Relaxed crystal structures

NaVWO6 (Cm), relaxed in r2SCAN:
{"group": "Cm", "cell": {"a": 9.439, "b": 3.667, "c": 7.222, "beta": 112.26}, "sites": [["Na", "2a", 0, 0, 0], ["V", "2a", 0.1895, 0, 0.654], ["W", "2a", 0.8242, 0, 0.3832], ["O", "2a", 0.3223, 0, 0.8745], ["O", "2a", 0.6741, 0, 0.1526], ["O", "2a", 0.0248, 0, 0.6902], ["O", "2a", 0.984, 0, 0.3158], ["O", "2a", 0.3166, 0, 0.4573], ["O", "2a", 0.7031, 0, 0.5776]]}

NaVWO6 (P21/m), relaxed in r2SCAN:
{"group": "P2_1/m", "cell": {"a": 9.383, "b": 3.657, "c": 7.323, "beta": 111.02}, "sites": [["Na", "2e", 0.7873, 0.25, -0.032], ["V", "2e", 0.9402, 0.25, 0.627], ["W", "2e", 0.5679, 0.25, 0.3458], ["O", "2e", 0.0468, 0.25, 0.8559], ["O", "2e", 0.3919, 0.25, 0.155], ["O", "2e", 0.7579, 0.25, 0.6221], ["O", "2e", 0.6963, 0.25, 0.2275], ["O", "2e", 0.0535, 0.25, 0.4457], ["O", "2e", 0.4426, 0.25, 0.5747]]}

NaCrVO6 (C2), relaxed in r2SCAN:
{"group": "C2", "cell": {"a": 10.806, "b": 9.463, "c": 5.814, "beta": 109.36}, "sites": [["Na", "2a", 0, 0.904, 0], ["Na", "2b", 0, 0.1074, 0.5], ["V", "4c", 0.2912, 0.0902, 0.0149], ["Cr", "4c", 0.2941, 0.9204, 0.5184], ["O", "4c", 0.1318, 0.0849, 0.909], ["O", "4c", 0.3392, 0.253, 0.04], ["O", "4c", 0.3536, 0.0032, 0.7932], ["O", "4c", 0.1383, 0.9256, 0.423], ["O", "4c", 0.3422, 0.7612, 0.5475], ["O", "4c", 0.3515, 1.0031, 0.3142]]}

NaBa2VO5 (I4cm), relaxed in r2SCAN:
{"group": "I4cm", "cell": {"a": 7.383, "c": 11.438}, "sites": [["Na", "4a", 0, 0, 0.23], ["V", "4b", 0.5, 0, 0.2578], ["Ba", "8c", 0.187, 0.687, 0.0068], ["O", "4a", 0, 0, 0.0237], ["O", "8c", 0.1296, 0.6296, 0.6667], ["O", "8c", 0.1294, 0.6294, 0.3494]]}

NaVWO6 (P3), relaxed in r2SCAN:
{"group": "P3", "cell": {"a": 5.048, "c": 5.082}, "sites": [["Na", "1a", 0, 0, 0], ["V", "1b", "1/3", "2/3", 0.57], ["W", "1c", "2/3", "1/3", 0.4464], ["O", "3d", 0.3677, -0.0079, 0.295], ["O", "3d", 0.615, -0.0016, 0.714]]}

NaVWO6 (P312), relaxed in r2SCAN:
{"group": "P312", "cell": {"a": 5.035, "c": 5.091}, "sites": [["Na", "1a", 0, 0, 0], ["V", "1d", "1/3", "2/3", 0.5], ["W", "1f", "2/3", "1/3", 0.5], ["O", "6l", 0.3799, -0.0062, 0.2922]]}

NaUVO6 (P3), relaxed in r2SCAN:
{"group": "P3", "cell": {"a": 5.327, "c": 4.951}, "sites": [["Na", "1a", 0, 0, 0], ["V", "1b", "1/3", "2/3", 0.5143], ["U", "1c", "2/3", "1/3", 0.4819], ["O", "3d", 0.3629, -0.0247, 0.2844], ["O", "3d", 0.6134, -0.0277, 0.7035]]}

NaVWO6 (P-3), relaxed in r2SCAN:
{"group": "P-3", "cell": {"a": 5.048, "c": 10.16}, "sites": [["Na", "1a", 0, 0, 0], ["Na", "1b", 0, 0, 0.5], ["V", "2d", "1/3", "2/3", 0.2836], ["W", "2d", "2/3", "1/3", 0.2219], ["O", "6g", 0.3683, -0.0081, 0.146], ["O", "6g", 0.6156, -0.0018, 0.3555]]}

NaV2O5 (Pmmn), relaxed in r2SCAN:
{"group": "Pmmn", "origin": 2, "cell": {"a": 11.25, "b": 3.587, "c": 4.81}, "sites": [["Na", "2b", 0.25, 0.75, 0.8609], ["V", "4f", 0.4012, 0.25, 0.3915], ["O", "2a", 0.25, 0.25, 0.5189], ["O", "4f", 0.5724, 0.25, 0.487], ["O", "4f", 0.384, 0.25, 0.0596]]}
